Relaxed surfaces of Mn6Ni16Si7 (Fm-3m)

Miller indices refer to the conventional cell with roughly a = 11.1 Å. A slab's termination, or an adsorbate's site, needn't be the most stable one. Unless it was free, the lattice is the bulk crystal's, which may come from another functional.

A (100) slab (12 Mn, 32 Ni and 14 Si atoms, net moment 0.2 μB), relaxed in r2SCAN with the first 23 atoms held:
58
Lattice="7.8076 0 0 0 7.8076 0 0 0 25.3296" pbc="T T F"
Ni 3.904 1.304 10.833
Ni 1.304 3.904 10.833
Ni 6.504 3.904 10.833
Ni 3.904 6.504 10.833
Ni 1.834 0 11.353
Ni 5.973 0 11.353
Ni 0 1.834 11.353
Ni 0 5.973 11.353
Si 0 0 12.665
Si 3.904 0 12.665
Mn 2.329 2.329 12.665
Mn 5.478 2.329 12.665
Si 0 3.904 12.665
Mn 2.329 5.478 12.665
Mn 5.478 5.478 12.665
Ni 1.834 0 13.977
Ni 5.973 0 13.977
Ni 0 1.834 13.977
Ni 0 5.973 13.977
Ni 3.904 1.304 14.497
Ni 1.304 3.904 14.497
Ni 6.504 3.904 14.497
Ni 3.904 6.504 14.497
Si 3.904 0 7.113
Si 0 3.904 7.113
Mn 1.673 1.673 7.325
Mn 6.135 1.673 7.325
Mn 1.673 6.135 7.325
Mn 6.135 6.135 7.325
Ni 3.904 2.133 8.456
Ni 2.133 3.904 8.456
Ni 5.675 3.904 8.456
Ni 3.904 5.675 8.456
Ni 2.601 0 8.964
Ni 5.207 0 8.964
Ni 0 2.601 8.964
Ni 0 5.207 8.964
Mn 0 0 9.305
Si 1.954 1.954 9.961
Si 5.854 1.954 9.961
Si 1.954 5.854 9.961
Si 5.854 5.854 9.961
Mn 3.904 3.904 10.485
Mn 3.904 3.904 14.692
Si 1.937 1.937 15.507
Si 5.871 1.937 15.507
Si 1.937 5.871 15.507
Si 5.871 5.871 15.507
Mn 0 0 15.907
Ni 2.69 0 16.342
Ni 5.117 0 16.342
Ni 0 2.69 16.342
Ni 0 5.117 16.342
Ni 3.904 2.111 16.776
Ni 2.111 3.904 16.776
Ni 5.697 3.904 16.776
Ni 3.904 5.697 16.776
Si 3.904 3.904 18.059

A (100) slab (12 Mn, 32 Ni and 14 Si atoms, net moment 0.9 μB), relaxed in r2SCAN with the first 25 atoms held:
58
Lattice="7.8076 0 0 0 7.8076 0 0 0 24.8095" pbc="T T F"
Si 0 0 10.833
Si 3.904 0 10.833
Mn 2.329 2.329 10.833
Mn 5.478 2.329 10.833
Si 0 3.904 10.833
Mn 2.329 5.478 10.833
Mn 5.478 5.478 10.833
Ni 1.834 0 12.145
Ni 5.973 0 12.145
Ni 0 1.834 12.145
Ni 0 5.973 12.145
Ni 3.904 1.304 12.665
Ni 1.304 3.904 12.665
Ni 6.504 3.904 12.665
Ni 3.904 6.504 12.665
Mn 3.904 3.904 12.982
Si 1.952 1.952 13.595
Si 5.856 1.952 13.595
Si 1.952 5.856 13.595
Si 5.856 5.856 13.595
Mn 0 0 14.209
Ni 2.6 0 14.526
Ni 5.208 0 14.526
Ni 0 2.6 14.526
Ni 0 5.208 14.526
Ni 2.668 0 7.236
Ni 5.14 0 7.236
Ni 0 2.668 7.236
Ni 0 5.14 7.236
Mn 0 0 7.68
Si 1.909 1.909 8.116
Si 5.899 1.909 8.116
Si 1.909 5.899 8.116
Si 5.899 5.899 8.116
Ni 3.904 1.333 8.921
Ni 1.333 3.904 8.921
Mn 3.904 3.904 8.918
Ni 6.475 3.904 8.921
Ni 3.904 6.475 8.921
Ni 1.866 0 9.575
Ni 5.941 0 9.575
Ni 0 1.866 9.575
Ni 0 5.941 9.575
Ni 3.904 2.09 15.004
Ni 2.09 3.904 15.004
Ni 5.718 3.904 15.004
Ni 3.904 5.718 15.004
Mn 1.667 1.667 16.257
Mn 6.141 1.667 16.257
Mn 1.667 6.141 16.257
Mn 6.141 6.141 16.257
Si 3.904 3.904 16.419
Si 3.904 0 16.456
Si 0 3.904 16.456
Ni 3.904 1.985 17.532
Ni 1.985 3.904 17.532
Ni 5.822 3.904 17.532
Ni 3.904 5.822 17.532
